Relaxed crystal structures

ZnSeS (P213), relaxed in r2SCAN:
{"group": "P2_13", "cell": {"a": 6.13}, "sites": [["Zn", "4a", 0.0119, 0.0119, 0.0119], ["Se", "4a", 0.3926, 0.3926, 0.3926], ["S", "4a", 0.6022, 0.6022, 0.6022]]}

Se5S (C2), relaxed in r2SCAN:
{"group": "C2", "cell": {"a": 7.716, "b": 4.606, "c": 9.777, "beta": 90.3}, "sites": [["S", "2a", 0, 0.195, 0], ["Se", "4c", 0.1098, 0.9025, 0.1595], ["Se", "4c", 0.8921, 0.8996, 0.3301], ["Se", "2b", 0, 0.2211, 0.5]]}

Se5S (C2), relaxed in HSEsol:
{"group": "C2", "cell": {"a": 7.369, "b": 4.449, "c": 9.666, "beta": 90.54}, "sites": [["S", "2a", 0, 0.195, 0], ["Se", "4c", 0.1142, 0.8921, 0.1597], ["Se", "4c", 0.887, 0.8904, 0.3301], ["Se", "2b", 0, 0.224, 0.5]]}

Se5S (P2/c), relaxed in r2SCAN:
{"group": "P2/c", "cell": {"a": 9.681, "b": 4.51, "c": 8.427, "beta": 80.18}, "sites": [["S", "2e", 0, -0.1043, 0.25], ["Se", "4g", 0.1444, 0.6045, 0.3553], ["Se", "4g", 0.3436, 0.5902, 0.15], ["Se", "2f", 0.5, -0.0869, 0.25]]}

Se (P2/c), relaxed in r2SCAN:
{"group": "P2/c", "cell": {"a": 4.934, "b": 4.405, "c": 8.59, "beta": 79.75}, "sites": [["Se", "2e", 0, -0.0822, 0.25], ["Se", "4g", 0.3049, 0.5909, 0.3518]]}

Se8S (P1), relaxed in r2SCAN:
{"group": "P1", "cell": {"a": 6.724, "b": 6.688, "c": 6.649, "alpha": 71, "beta": 72.29, "gamma": 72.19}, "sites": [["S", "1a", 0.13, 0.935, 0.935], ["Se", "1a", 0.0415, 0.0366, 0.2444], ["Se", "1a", 0.1568, 0.3656, 0.1389], ["Se", "1a", 0.4855, 0.2561, 0.2504], ["Se", "1a", 0.3843, 0.3591, 0.5835], ["Se", "1a", 0.4886, 0.6924, 0.4822], ["Se", "1a", 0.8163, 0.5945, 0.5923], ["Se", "1a", 0.7118, 0.7067, 0.9202], ["Se", "1a", 0.8312, 0.0342, 0.8121]]}

Se8S (C2), relaxed in r2SCAN:
{"group": "C2", "cell": {"a": 7.852, "b": 4.51, "c": 29.531, "beta": 90.15}, "sites": [["S", "4c", 0.9061, 0.906, 0.0241], ["Se", "4c", -0.0059, 0.2217, 0.0777], ["Se", "4c", 0.1028, 0.9002, 0.1344], ["Se", "4c", 0.8869, 0.8997, 0.1905], ["Se", "4c", -0.0043, 0.2249, 0.2468], ["Se", "4c", 0.1047, 0.8997, 0.303], ["Se", "4c", 0.8896, 0.8997, 0.3593], ["Se", "4c", -0.0014, 0.2249, 0.4156], ["Se", "4c", 0.1076, 0.8997, 0.4718]]}

Se8S (P-1), relaxed in r2SCAN:
{"group": "P-1", "cell": {"a": 11.351, "b": 11.254, "c": 4.744, "alpha": 89.53, "beta": 89.78, "gamma": 119.41}, "sites": [["S", "2i", 0.1505, 0.1936, 0.0958], ["Se", "2i", 0.8009, 0.9546, 0.1099], ["Se", "2i", 0.0373, 0.8393, 0.1134], ["Se", "2i", 0.8273, 0.5363, 0.4454], ["Se", "2i", 0.4638, 0.2949, 0.4365], ["Se", "2i", 0.7067, 0.169, 0.4414], ["Se", "2i", 0.5066, 0.1321, 0.2154], ["Se", "2i", 0.8705, 0.3745, 0.2218], ["Se", "2i", 0.6275, 0.498, 0.2155]]}
